Relaxed crystal structures

Nb2VO6 (P42/mnm), relaxed in r2SCAN+U:
{"group": "P4_2/mnm", "cell": {"a": 4.778, "c": 9.104}, "sites": [["V", "2a", 0, 0, 0], ["Nb", "4e", 0, 0, 0.3302], ["O", "4f", 0.3111, 0.3111, 0], ["O", "8j", 0.2966, 0.2966, 0.3259]]}

VWO4 (P-1), relaxed in r2SCAN+U:
{"group": "P-1", "cell": {"a": 4.61, "b": 5.147, "c": 5.497, "alpha": 91.58, "beta": 90.14, "gamma": 90.26}, "sites": [["V", "2i", 0.0076, 0.2546, 0.3475], ["W", "2i", 0.4985, 0.2434, 0.8334], ["O", "2i", 0.2255, 0.4101, 0.6258], ["O", "2i", 0.2298, 0.9033, 0.3718], ["O", "2i", 0.2743, 0.9213, 0.8769], ["O", "2i", 0.2853, 0.4076, 0.121]]}

V2WO6 (P321), relaxed in r2SCAN+U:
{"group": "P321", "cell": {"a": 8.557, "c": 4.526}, "sites": [["W", "1a", 0, 0, 0], ["W", "2d", "1/3", "2/3", 0.5], ["V", "3e", 0.3518, 0, 0], ["V", "3f", 0.6856, 0, 0.5], ["O", "6g", 0.1131, 0.8968, 0.7682], ["O", "6g", 0.4274, 0.5446, 0.7346], ["O", "6g", 0.2375, 0.7862, 0.2659]]}

VSbO4 (I41md), relaxed in r2SCANh:
{"group": "I4_1md", "cell": {"a": 6.499, "c": 6.193}, "sites": [["V", "4a", 0, 0, 0], ["Sb", "4a", 0, 0, 0.5135], ["O", "8b", 0, 0.3021, 1.0017], ["O", "8b", 0, 0.3074, 0.5137]]}

VWO4 (I41md), relaxed in r2SCAN+U:
{"group": "I4_1md", "cell": {"a": 6.457, "c": 6.288}, "sites": [["V", "4a", 0, 0, 0], ["W", "4a", 0, 0, 0.5143], ["O", "8b", 0, 0.306, 1.0013], ["O", "8b", 0, 0.2963, 0.5014]]}
